Relaxed structures from a DFT study of an adlayer of MoCp on Si-terminated Mo3Si(110)

They can include metastable forms and reference structures, such as a clean host or a free molecule. Learned potentials proposed many of the starting structures, and made any amorphous part.

A slab (C45H45Mo81Si36), relaxed in rev-vdW-DF2 with the first 48 atoms held:
207
Lattice="14.6733 0 0 -4.8911 13.8341 0 0 0 27.5" pbc="T T F"
Si 7.337 0 6
Si 3.261 1.153 6
Si -0.815 2.306 6
Si 9.782 3.459 6
Si 5.706 4.611 6
Si 1.63 5.764 6
Si -2.446 6.917 6
Si 8.152 8.07 6
Si 4.076 9.223 6
Si 0 10.376 6
Si -4.076 11.528 6
Si 6.522 12.681 6
Mo 0.815 0.288 6.865
Mo 9.782 0.865 6.865
Mo 7.337 2.594 6.865
Mo 1.63 3.17 6.865
Mo -0.815 4.9 6.865
Mo 8.152 5.476 6.865
Mo 5.706 7.205 6.865
Mo 0 7.782 6.865
Mo -2.446 9.511 6.865
Mo 6.521 10.087 6.865
Mo 4.076 11.817 6.865
Mo -1.63 12.393 6.865
Mo 5.299 0.576 7.729
Mo 12.635 0.576 7.729
Mo 4.484 2.882 7.729
Mo 11.82 2.882 7.729
Mo 3.668 5.188 7.729
Mo 11.005 5.188 7.729
Mo 2.853 7.493 7.729
Mo 10.19 7.493 7.729
Mo 2.038 9.799 7.729
Mo 9.375 9.799 7.729
Mo 1.223 12.105 7.729
Mo 8.559 12.105 7.729
Mo 8.152 0.288 8.594
Mo 2.446 0.865 8.594
Mo 0 2.594 8.594
Mo 8.967 3.17 8.594
Mo 6.522 4.9 8.594
Mo 0.815 5.476 8.594
Mo -1.63 7.205 8.594
Mo 7.337 7.782 8.594
Mo 4.891 9.511 8.594
Mo -0.815 10.087 8.594
Mo -3.261 11.817 8.594
Mo 5.706 12.393 8.594
Si 10.602 1.141 9.421
Si 6.529 2.286 9.411
Si 8.975 5.772 9.424
Si 4.889 6.947 9.424
Si 11.408 9.232 9.423
Si 7.343 10.374 9.434
Si 3.274 11.535 9.435
Si 2.428 3.457 9.452
Si -1.579 4.626 9.456
Si 0.806 8.033 9.45
Si -0.854 12.705 9.46
Si -4.888 13.822 9.481
Mo 10.701 3.767 10.245
Mo 12.989 1.961 10.335
Mo 4.885 4.323 10.264
Mo 11.337 6.612 10.334
Mo 9.064 8.398 10.311
Mo 3.171 8.935 10.319
Mo 0.793 10.659 10.277
Mo 1.541 13.478 10.318
Mo 4.155 1.494 10.354
Mo 2.537 6.066 10.351
Mo 9.706 11.226 10.391
Mo 7.356 12.972 10.405
Mo 8.555 1.737 11.1
Mo 7.748 4.044 11.118
Mo 6.941 6.343 11.109
Mo -1.268 8.623 11.112
Mo 6.144 8.657 11.149
Mo -2.068 10.931 11.111
Mo 1.255 1.724 11.231
Mo 0.419 4.032 11.242
Mo -0.399 6.328 11.225
Mo 5.324 10.957 11.159
Mo -2.857 13.253 11.241
Mo 4.486 13.279 11.152
Mo 12.29 4.299 12.027
Mo 2.473 11.26 12.004
Mo 11.277 1.377 12.114
Mo 5.862 2.078 12.116
Mo 3.308 3.797 12.079
Mo 9.678 5.972 12.14
Mo 4.234 6.713 12.1
Mo 1.524 8.285 12.067
Mo -0.141 12.929 12.118
Mo 10.721 8.951 12.213
Mo 7.971 10.707 12.162
Mo 9.01 13.6 12.197
Si 9.845 3.449 12.584
Si 8.219 8.089 12.653
Si 4.048 9.302 12.706
Si 0.079 10.337 12.729
Si 2.457 13.797 12.688
Si 3.385 1.351 12.804
Si 13.795 2.253 12.766
Si 5.696 4.642 12.769
Si 1.779 5.734 12.814
Si 12.118 6.79 12.757
Si 10.416 11.543 12.87
Si 6.349 12.706 12.969
Mo -1.972 11.33 13.797
Mo 3.862 11.775 13.839
Mo -1.159 8.418 13.926
Mo 2.038 3.299 14.252
Mo 9.958 7.366 14.285
H 2.086 0.268 14.419
Mo 12.405 0.836 14.366
Mo 3.801 5.451 14.432
Mo 8.346 12.101 14.399
Mo 4.761 2.938 14.465
H 7.456 5.648 14.47
H 7.78 2.703 14.619
H 5.512 7.977 14.629
H 7.922 9.185 14.568
H 0.569 6.161 14.741
H -0.192 13.555 14.721
H 9.559 1.77 14.757
H 2.841 8.205 14.795
H 6.386 0.466 14.876
H 1.788 9.968 14.851
H 1.237 12.512 14.916
H -0.783 3.663 15.003
H 9.689 4.295 15.01
C -2.372 13.267 14.954
H 0.196 1.106 15.07
H 11.49 3.691 15.121
C 8.256 5.978 15.129
C -1 12.933 15.084
H -2.032 5.803 15.242
C -0.084 6.879 15.22
C 6.954 2.542 15.307
C 4.853 7.401 15.275
C 7.978 10.005 15.26
C 2.417 10.71 15.326
C 2.124 12.091 15.35
C 6.197 1.357 15.447
C 10.455 1.71 15.362
C 9.446 5.266 15.415
C 3.444 7.539 15.397
H 5.868 10.631 15.353
C 0.646 1.992 15.523
C 0.125 3.329 15.489
C -1.468 6.701 15.467
C 11.441 2.712 15.587
C -3.126 12.308 15.647
H 10.153 10.08 15.727
C 6.881 10.766 15.703
H -4.198 12.37 15.725
C 0.308 8.135 15.761
H 1.307 8.525 15.844
C 8.272 7.171 15.908
C 9.153 10.467 15.905
C -0.921 11.731 15.853
H 7.471 7.892 15.994
C 3.657 10.524 15.998
C 3.168 12.771 16.038
C 10.855 0.561 16.095
C -1.941 7.88 16.133
H -0.002 11.24 16.147
H 5.437 13.46 16.077
C 6.405 3.495 16.2
C 5.243 6.38 16.177
H 4.151 9.582 16.203
C -2.254 11.343 16.193
H 8.11 0 16.251
C 1.84 2.021 16.288
C 0.988 4.147 16.253
C 10.219 6.025 16.323
C -0.831 8.734 16.334
C 5.185 1.565 16.424
H 6.828 4.467 16.39
H 6.258 6.089 16.379
C 2.983 6.632 16.389
H 2.467 1.168 16.513
C 12.389 2.199 16.503
H 0.816 5.187 16.476
H 11.733 8.068 16.502
C 4.087 11.787 16.457
C 9.495 7.218 16.624
C 7.367 11.705 16.648
C 2.055 3.349 16.722
H 4.484 0.821 16.786
C 12.055 0.866 16.798
H 11.167 5.726 16.758
H 1.974 6.566 16.768
H -2.563 10.498 16.797
C 8.762 11.529 16.773
H 13.226 2.735 16.929
C 5.319 2.892 16.886
C 4.099 5.913 16.861
H -0.817 9.635 16.925
H 4.958 11.944 17.076
H 6.781 12.395 17.236
H 9.78 8 17.323
H 2.863 3.687 17.352
H 9.408 12.104 17.432
H 12.617 0.235 17.477
H 4.747 3.339 17.688
H 4.099 5.191 17.668

A slab (C45H45Mo81Si36), relaxed in rev-vdW-DF2 with the first 48 atoms held:
207
Lattice="14.6733 0 0 -4.8911 13.8341 0 0 0 27.5" pbc="T T F"
Si 7.337 0 6
Si 3.261 1.153 6
Si -0.815 2.306 6
Si 9.782 3.459 6
Si 5.706 4.611 6
Si 1.63 5.764 6
Si -2.446 6.917 6
Si 8.152 8.07 6
Si 4.076 9.223 6
Si 0 10.376 6
Si -4.076 11.528 6
Si 6.522 12.681 6
Mo 0.815 0.288 6.865
Mo 9.782 0.865 6.865
Mo 7.337 2.594 6.865
Mo 1.63 3.17 6.865
Mo -0.815 4.9 6.865
Mo 8.152 5.476 6.865
Mo 5.706 7.205 6.865
Mo 0 7.782 6.865
Mo -2.446 9.511 6.865
Mo 6.521 10.087 6.865
Mo 4.076 11.817 6.865
Mo -1.63 12.393 6.865
Mo 5.299 0.576 7.729
Mo 12.635 0.576 7.729
Mo 4.484 2.882 7.729
Mo 11.82 2.882 7.729
Mo 3.668 5.188 7.729
Mo 11.005 5.188 7.729
Mo 2.853 7.493 7.729
Mo 10.19 7.493 7.729
Mo 2.038 9.799 7.729
Mo 9.375 9.799 7.729
Mo 1.223 12.105 7.729
Mo 8.559 12.105 7.729
Mo 8.152 0.288 8.594
Mo 2.446 0.865 8.594
Mo 0 2.594 8.594
Mo 8.967 3.17 8.594
Mo 6.522 4.9 8.594
Mo 0.815 5.476 8.594
Mo -1.63 7.205 8.594
Mo 7.337 7.782 8.594
Mo 4.891 9.511 8.594
Mo -0.815 10.087 8.594
Mo -3.261 11.817 8.594
Mo 5.706 12.393 8.594
Si 10.585 1.142 9.448
Si 6.562 2.315 9.444
Si 2.45 3.486 9.428
Si 13.038 4.612 9.43
Si 4.9 6.907 9.442
Si 0.785 8.033 9.441
Si -3.256 9.221 9.419
Si 7.334 10.377 9.437
Si 3.289 11.563 9.448
Si -0.798 12.681 9.424
Si 9.753 13.827 9.422
Si 8.982 5.766 9.457
Mo 4.146 1.463 10.229
Mo 3.221 8.944 10.244
Mo 12.95 1.976 10.333
Mo 9.028 8.403 10.322
Mo 0.838 10.644 10.281
Mo 9.697 11.223 10.309
Mo 10.669 3.766 10.353
Mo 4.836 4.297 10.361
Mo 2.52 6.083 10.374
Mo 11.343 6.62 10.407
Mo 7.362 12.989 10.413
Mo 1.579 13.514 10.391
Mo 1.227 1.738 11.078
Mo 0.383 4.019 11.133
Mo -0.441 6.29 11.147
Mo 6.956 6.348 11.139
Mo -2.029 10.946 11.121
Mo -2.826 13.277 11.09
Mo 8.594 1.716 11.172
Mo 7.747 4.061 11.192
Mo -1.262 8.621 11.153
Mo 6.142 8.651 11.172
Mo 5.353 10.962 11.173
Mo 4.51 13.279 11.229
Mo 1.619 8.307 12.008
Mo 2.446 11.235 12.023
Mo 5.768 1.995 12.069
Mo 3.125 3.723 12.119
Mo 12.273 4.353 12.074
Mo 10.709 9.002 12.074
Mo -0.079 12.829 12.13
Mo 9.152 13.614 12.091
Mo 11.378 1.395 12.188
Mo 9.699 6.05 12.153
Mo 4.217 6.681 12.15
Mo 8.075 10.713 12.153
Si 3.329 1.162 12.59
Si 4.023 9.278 12.65
Si 13.845 2.295 12.726
Si -4.026 11.588 12.674
Si 9.781 3.439 12.758
Si 5.683 4.462 12.831
Si 1.73 5.799 12.816
Si 8.232 8.126 12.768
Si 0.019 10.181 12.781
Si 12.142 7.002 12.905
Si 2.429 13.817 12.903
Si 6.586 12.732 12.996
Mo -0.102 7.444 13.685
Mo 7.482 2.471 13.872
Mo 4.042 11.7 13.872
H 1.254 3.113 14.12
H 10.073 9.629 14.131
H -1.701 12.865 14.144
Mo 1.112 11.85 14.276
Mo 12.936 0.681 14.43
Mo 4.178 2.635 14.403
Mo 8.877 11.998 14.363
Mo 4.054 5.351 14.495
Mo 10.142 7.739 14.476
H 5.672 7.958 14.521
H 9.766 0.8 14.736
H 8.71 5.188 14.723
H 6.972 5.651 14.662
H 6.303 10.126 14.653
H 1.843 0.603 14.859
C 1.968 2.831 14.89
C -0.928 12.608 14.868
H 5.205 0.637 15.112
H 3.853 9.043 15.084
C 9.021 1.442 15.201
C 6.097 5.894 15.245
C 5.4 7.141 15.181
C 9.773 9.929 15.244
C 5.492 10.573 15.211
C 2.299 1.501 15.276
H 11.309 5.14 15.258
C 9.223 5.908 15.348
H -1.397 10.457 15.28
H 11.759 3.3 15.424
H 10.033 3.431 15.41
H 0.639 5.056 15.446
H 2.31 7.214 15.37
C 4.194 10.017 15.398
C 0.075 13.459 15.439
C 9.152 2.823 15.517
H -0.279 3.161 15.545
C 0.378 6.101 15.542
C 1.246 7.237 15.549
C -0.811 11.338 15.512
H 7.348 0.039 15.554
C 7.724 1.044 15.636
H 7.647 9.38 15.603
H -3.085 11.221 15.56
C 2.721 3.723 15.724
C 10.613 5.86 15.672
C -0.937 6.573 15.712
C 0.459 8.392 15.734
H 0.847 9.4 15.709
C 8.447 10.088 15.748
H 2.476 4.803 15.832
H -1.794 5.923 15.753
C -0.908 7.998 15.835
C 10.548 11.019 15.765
C 5.475 11.886 15.771
H 6.302 12.587 15.771
C 13.715 2.39 15.881
C 12.299 2.48 15.87
H -1.774 8.634 15.985
C 3.377 10.98 16.044
C 7.949 3.275 16.108
C 8.646 6.989 16.099
H 7.608 7.289 16.125
C 7.054 2.168 16.189
C 4.394 7.109 16.187
C 5.528 5.122 16.301
C 4.186 12.137 16.282
C 3.168 1.577 16.406
C 14.071 1.159 16.496
C 11.774 1.318 16.491
H 7.806 4.268 16.513
H 3.725 7.902 16.49
H 2.4 10.78 16.457
C 0.164 11.454 16.541
C 0.708 12.753 16.509
H 5.83 4.14 16.615
C 10.884 6.893 16.62
C 8.433 11.189 16.641
C 9.727 11.775 16.638
H 0.409 0.819 16.685
H 10.733 1.102 16.695
H 6.084 2.147 16.676
C 3.447 2.925 16.685
H 3.881 13.038 16.801
C 12.87 0.505 16.878
C 4.475 5.872 16.864
C 9.679 7.579 16.865
H 3.561 0.728 16.957
H 11.826 7.11 17.108
H 0.437 10.67 17.244
H 7.581 11.481 17.247
H 10.054 12.628 17.224
H 1.477 13.13 17.177
H 4.046 3.286 17.516
H 9.571 8.444 17.514
H 7.901 13.428 17.456
H 3.813 5.56 17.669

A slab (C45H45Mo81Si36), relaxed in rev-vdW-DF2 with the first 48 atoms held:
207
Lattice="14.6733 0 0 -4.8911 13.8341 0 0 0 27.5" pbc="T T F"
Si 7.337 0 6
Si 3.261 1.153 6
Si -0.815 2.306 6
Si 9.782 3.459 6
Si 5.706 4.611 6
Si 1.63 5.764 6
Si -2.446 6.917 6
Si 8.152 8.07 6
Si 4.076 9.223 6
Si 0 10.376 6
Si -4.076 11.528 6
Si 6.522 12.681 6
Mo 0.815 0.288 6.865
Mo 9.782 0.865 6.865
Mo 7.337 2.594 6.865
Mo 1.63 3.17 6.865
Mo -0.815 4.9 6.865
Mo 8.152 5.476 6.865
Mo 5.706 7.205 6.865
Mo 0 7.782 6.865
Mo -2.446 9.511 6.865
Mo 6.521 10.087 6.865
Mo 4.076 11.817 6.865
Mo -1.63 12.393 6.865
Mo 5.299 0.576 7.729
Mo 12.635 0.576 7.729
Mo 4.484 2.882 7.729
Mo 11.82 2.882 7.729
Mo 3.668 5.188 7.729
Mo 11.005 5.188 7.729
Mo 2.853 7.493 7.729
Mo 10.19 7.493 7.729
Mo 2.038 9.799 7.729
Mo 9.375 9.799 7.729
Mo 1.223 12.105 7.729
Mo 8.559 12.105 7.729
Mo 8.152 0.288 8.594
Mo 2.446 0.865 8.594
Mo 0 2.594 8.594
Mo 8.967 3.17 8.594
Mo 6.522 4.9 8.594
Mo 0.815 5.476 8.594
Mo -1.63 7.205 8.594
Mo 7.337 7.782 8.594
Mo 4.891 9.511 8.594
Mo -0.815 10.087 8.594
Mo -3.261 11.817 8.594
Mo 5.706 12.393 8.594
Si 6.568 2.311 9.443
Si 2.445 3.486 9.431
Si 13.039 4.6 9.433
Si 4.894 6.917 9.44
Si 0.822 8.062 9.431
Si -3.244 9.225 9.428
Si 7.333 10.385 9.443
Si 3.317 11.547 9.438
Si -0.798 12.678 9.421
Si 9.763 13.832 9.416
Si 10.582 1.143 9.457
Si 8.968 5.765 9.451
Mo 4.155 1.454 10.223
Mo 0.874 10.663 10.239
Mo 12.95 1.993 10.312
Mo 9.03 8.406 10.314
Mo 3.205 8.914 10.336
Mo 9.691 11.235 10.337
Mo 10.658 3.785 10.355
Mo 4.854 4.28 10.356
Mo 2.533 6.075 10.365
Mo 11.333 6.612 10.382
Mo 7.381 13 10.395
Mo 1.592 13.512 10.391
Mo 1.247 1.755 11.077
Mo -0.405 6.335 11.051
Mo 6.942 6.343 11.127
Mo -2.019 10.952 11.125
Mo -2.827 13.271 11.08
Mo 8.59 1.704 11.184
Mo 0.409 4.062 11.206
Mo 7.747 4.057 11.2
Mo -1.226 8.612 11.175
Mo 6.132 8.667 11.16
Mo 5.375 10.969 11.205
Mo 4.515 13.268 11.249
Mo 2.501 11.257 11.99
Mo 5.765 1.962 12.069
Mo 3.181 3.652 12.096
Mo 12.304 4.371 12.073
Mo 4.247 6.674 12.135
Mo 1.522 8.274 12.093
Mo 10.707 8.99 12.065
Mo -0.064 12.855 12.115
Mo 9.186 13.629 12.079
Mo 11.38 1.424 12.186
Mo 9.656 6.067 12.181
Mo 8.118 10.727 12.207
Si 3.324 1.116 12.592
Si 0.041 10.31 12.637
Si -0.81 2.289 12.676
Si 8.155 8.167 12.724
Si 4.024 9.294 12.748
Si -4.015 11.553 12.709
Si 9.765 3.435 12.771
Si 5.702 4.43 12.846
Si 1.88 5.728 12.832
Si 12.065 6.942 12.861
Si 2.416 13.779 12.929
Si 6.68 12.791 12.958
Mo -0.279 6.604 13.686
Mo 7.423 2.493 13.884
Mo 3.984 11.576 14.038
H 1.26 2.896 14.063
H 5.727 7.694 14.09
H -1.633 12.736 14.223
Mo 10.02 7.718 14.291
Mo 1.199 11.73 14.275
Mo 12.862 0.87 14.422
Mo 4.2 2.527 14.414
Mo 8.991 12.291 14.421
Mo 3.974 5.246 14.452
H 8.516 5.258 14.698
H 1.919 0.434 14.9
H 9.67 0.936 14.87
C 1.966 2.661 14.854
C 5.299 7.04 14.851
H 6.76 11.038 14.87
C -0.879 12.416 14.941
H 11.534 3.461 14.971
H 6.846 5.445 14.984
H -0.505 3.543 15.051
H 0.621 9.051 15.131
H 10.612 9.822 15.076
H -1.384 10.256 15.164
C 2.345 1.359 15.287
C 8.892 1.537 15.328
C 9.014 5.998 15.313
H 5.179 0.435 15.372
H 11.074 5.164 15.352
C 5.934 5.868 15.361
C 0.228 8.071 15.371
H -2.012 8.321 15.405
C -0.749 11.09 15.446
C 5.814 11.191 15.369
H 2.078 6.863 15.523
C -1.139 7.683 15.514
H 3.423 8.065 15.487
H 5.09 9.128 15.501
H 7.246 0.077 15.58
C 12.14 2.813 15.59
C 13.56 2.807 15.561
C 8.96 2.923 15.645
H 9.827 3.558 15.604
C 1.012 6.916 15.607
C 4.129 7.257 15.639
C 10.076 10.587 15.65
C 0.111 13.218 15.585
C 7.586 1.093 15.683
C 2.666 3.607 15.664
H 2.374 4.683 15.686
C 10.386 5.923 15.692
C 4.884 10.17 15.651
C -1.164 6.286 15.843
C 5.292 12.422 15.849
H 5.811 13.372 15.819
C 0.163 5.823 15.908
C 8.457 7.162 15.944
H 7.431 7.506 15.908
H 8.006 9.784 15.887
H -2.966 12.091 15.95
C 7.706 3.336 16.148
H 12.656 5.664 16.056
C 8.719 10.581 16.055
C -4.003 11.804 16.078
C 6.843 2.201 16.182
H 0.463 4.819 16.183
C 3.741 10.761 16.264
C 3.19 1.51 16.43
C 14.004 1.734 16.384
C 11.709 1.759 16.434
C 0.279 11.093 16.436
C 4.018 12.154 16.399
H 7.499 4.321 16.546
C 5.191 5.394 16.471
C 0.787 12.407 16.548
H 0.366 1.492 16.59
H 5.866 2.161 16.649
C 4.069 6.249 16.635
C 10.668 7.013 16.561
H 2.872 10.236 16.645
H 10.693 1.528 16.725
C 3.392 2.88 16.676
C 9.488 7.761 16.709
C 8.472 11.799 16.749
C 9.683 12.54 16.77
C 12.857 1.099 16.924
H 3.4 12.888 16.895
H 3.604 0.696 17.019
H 0.592 10.234 17.024
H 5.443 4.539 17.083
H 11.604 7.236 17.058
H 7.53 12.079 17.208
H 9.396 8.659 17.31
H 1.536 12.735 17.26
H 9.87 13.469 17.288
H 3.276 6.131 17.372
H 3.942 3.298 17.512
H 12.836 0.289 17.643

A slab (C60H60Mo84Si36), relaxed in rev-vdW-DF2 with the first 48 atoms held:
240
Lattice="14.6733 0 0 -4.8911 13.8341 0 0 0 27.5" pbc="T T F"
Si 7.337 0 6
Si 3.261 1.153 6
Si -0.815 2.306 6
Si 9.782 3.459 6
Si 5.706 4.611 6
Si 1.63 5.764 6
Si -2.446 6.917 6
Si 8.152 8.07 6
Si 4.076 9.223 6
Si 0 10.376 6
Si -4.076 11.528 6
Si 6.522 12.681 6
Mo 0.815 0.288 6.865
Mo 9.782 0.865 6.865
Mo 7.337 2.594 6.865
Mo 1.63 3.17 6.865
Mo -0.815 4.9 6.865
Mo 8.152 5.476 6.865
Mo 5.706 7.205 6.865
Mo 0 7.782 6.865
Mo -2.446 9.511 6.865
Mo 6.521 10.087 6.865
Mo 4.076 11.817 6.865
Mo -1.63 12.393 6.865
Mo 5.299 0.576 7.729
Mo 12.635 0.576 7.729
Mo 4.484 2.882 7.729
Mo 11.82 2.882 7.729
Mo 3.668 5.188 7.729
Mo 11.005 5.188 7.729
Mo 2.853 7.493 7.729
Mo 10.19 7.493 7.729
Mo 2.038 9.799 7.729
Mo 9.375 9.799 7.729
Mo 1.223 12.105 7.729
Mo 8.559 12.105 7.729
Mo 8.152 0.288 8.594
Mo 2.446 0.865 8.594
Mo 0 2.594 8.594
Mo 8.967 3.17 8.594
Mo 6.522 4.9 8.594
Mo 0.815 5.476 8.594
Mo -1.63 7.205 8.594
Mo 7.337 7.782 8.594
Mo 4.891 9.511 8.594
Mo -0.815 10.087 8.594
Mo -3.261 11.817 8.594
Mo 5.706 12.393 8.594
Si 0.013 0.002 9.441
Si 10.592 1.149 9.439
Si 6.537 2.315 9.433
Si 2.436 3.458 9.432
Si -1.619 4.609 9.441
Si 8.959 5.759 9.434
Si 4.906 6.926 9.427
Si 0.806 8.066 9.435
Si -3.251 9.226 9.442
Si 7.33 10.371 9.438
Si 3.268 11.526 9.431
Si -0.827 12.682 9.438
Mo 4.181 1.489 10.304
Mo 12.956 1.984 10.322
Mo 10.689 3.774 10.314
Mo 4.801 4.296 10.322
Mo 2.547 6.092 10.306
Mo 11.32 6.593 10.311
Mo 9.059 8.394 10.314
Mo 3.168 8.892 10.323
Mo 0.899 10.692 10.319
Mo 9.694 11.212 10.321
Mo 7.433 13.002 10.315
Mo 1.541 13.516 10.314
Mo 8.551 1.727 11.146
Mo -0.404 6.341 11.145
Mo 6.92 6.344 11.134
Mo 5.293 10.949 11.139
Mo 4.489 13.257 11.143
Mo 1.231 1.738 11.155
Mo 0.423 4.045 11.17
Mo 7.74 4.041 11.157
Mo 6.102 8.65 11.168
Mo -1.22 8.653 11.15
Mo -2.04 10.961 11.157
Mo -2.844 13.277 11.171
Mo 11.277 1.388 12.144
Mo 3.105 3.715 12.141
Mo 12.345 4.361 12.149
Mo 9.648 6.005 12.142
Mo 1.46 8.32 12.144
Mo 10.722 8.98 12.143
Mo 8.026 10.618 12.148
Mo 2.57 11.253 12.143
Mo -0.114 12.931 12.142
Mo 5.884 2.048 12.164
Mo 4.245 6.645 12.169
Mo 9.088 13.589 12.154
Si 3.409 1.224 12.673
Si 13.777 2.261 12.739
Si 9.846 3.467 12.72
Si 5.645 4.531 12.691
Si 1.765 5.837 12.672
Si 12.145 6.874 12.714
Si 8.221 8.081 12.719
Si 3.981 9.151 12.723
Si 0.05 10.406 12.735
Si 10.529 11.493 12.74
Si 6.584 12.688 12.717
Si 2.41 13.777 12.707
Mo 12.477 0.593 14.44
Mo 5.485 0.744 14.447
Mo 11.837 2.972 14.432
Mo 10.863 5.219 14.426
Mo 3.903 5.351 14.382
Mo 10.238 7.592 14.424
Mo 9.245 9.829 14.437
Mo 2.08 9.869 14.404
Mo 1.136 12.165 14.398
Mo 8.587 12.195 14.43
H 1.265 1.474 14.502
H -0.411 6.258 14.467
H 6.51 6.072 14.717
Mo 3.997 2.739 14.784
H 1.44 4.355 14.838
Mo 2.358 7.344 14.811
H 8.082 1.537 14.895
H 8.351 4.348 14.941
H -1.912 8.449 14.867
H 6.723 8.937 14.893
H 4.499 10.836 14.856
H -1.726 13.448 14.938
H 5.052 13.562 14.922
H -0.512 3.815 14.976
H -1.407 11.342 14.983
H -3.744 13.064 14.999
C 2.087 1.576 15.209
C 0.384 6.298 15.207
H 6.246 3.526 15.329
C 3.153 0.6 15.393
C 1.399 5.29 15.385
H 4.535 8.27 15.356
H 0.284 9.455 15.438
H 6.707 11.614 15.45
H 10.015 2.409 15.491
C 5.861 5.71 15.519
H 12.564 5.903 15.54
H 8.408 7.024 15.478
H -3.668 10.528 15.527
H 2.957 12.83 15.455
H 14.149 1.273 15.588
C 7.456 1.158 15.707
C -2.455 8.085 15.743
C 7.41 8.98 15.742
C 4.002 10.387 15.72
C 5.63 4.285 15.831
C 9.045 4.373 15.783
C -0.714 11.365 15.829
C 5.746 13.575 15.764
C -0.955 3.42 15.889
C 3.874 8.93 15.941
C -4.197 12.633 15.889
C 2.291 13.569 15.948
C 10.126 3.398 15.995
C 11.907 6.67 16.015
C 8.497 8.014 15.983
C 0.388 10.412 16.006
C 6.828 12.595 15.964
C 13.477 1.993 16.117
C 10.293 11.191 16.074
C 2.157 2.48 16.301
C 0.504 7.209 16.291
C 3.97 1.037 16.483
C 2.224 5.665 16.491
H -0.188 8.003 16.541
H 1.415 3.229 16.556
C 5.697 6.423 16.728
H 5.876 7.484 16.849
C 7.312 1.812 16.949
C 10.326 0.27 17.029
H 4.732 0.448 16.997
C 3.327 2.21 17.026
C 8.731 4.916 17.041
H 3.005 5.068 16.962
C 1.64 6.857 17.04
C -2.443 8.752 16.981
C 7.055 9.517 16.993
C 3.987 11.008 16.982
H 7.522 2.861 17.127
C -0.924 4.058 17.14
H -2.197 9.797 17.13
C -1.044 11.86 17.102
H 9.534 0.98 17.239
H 7.939 5.628 17.24
H 6.248 10.218 17.167
H 4.15 12.064 17.164
C -4.226 13.236 17.155
C 5.44 4.239 17.267
H -0.743 5.115 17.316
H -1.87 12.53 17.324
H 0.819 0.457 17.362
C 10.39 3.399 17.411
C 11.772 6.57 17.449
C 8.717 8.017 17.408
C 3.839 8.782 17.384
C 0.637 10.351 17.424
C 7.096 12.585 17.381
C 2.027 13.442 17.36
C 13.393 1.842 17.548
C 10.178 10.997 17.499
C 5.42 5.526 17.781
C 6.973 0.867 17.943
H 3.612 2.723 17.936
H 11.142 2.785 17.897
H 5.396 3.329 17.851
H 1.966 7.37 17.935
H 9.467 7.418 17.914
H 3.854 7.832 17.906
H 1.401 9.74 17.895
H 7.854 11.973 17.858
H 1.796 12.509 17.86
C 9.558 4.324 18.023
H 11.554 5.649 17.98
C -2.715 7.823 18.012
C 7.856 8.932 17.997
C 3.861 10.025 17.989
H 10.058 10.035 17.983
C 6.264 13.503 18.003
H 13.238 0.9 18.061
C 13.555 3.085 18.147
C -0.213 11.241 18.067
C 10.254 12.229 18.132
H 5.267 5.799 18.825
H 6.788 1.092 18.994
H 9.547 4.569 19.086
H -2.779 8.064 19.074
H 7.815 9.179 19.059
H 3.828 10.218 19.062
H -0.237 11.439 19.139
H 6.257 13.742 19.068
H -1.154 3.284 19.219
H 10.18 12.399 19.207
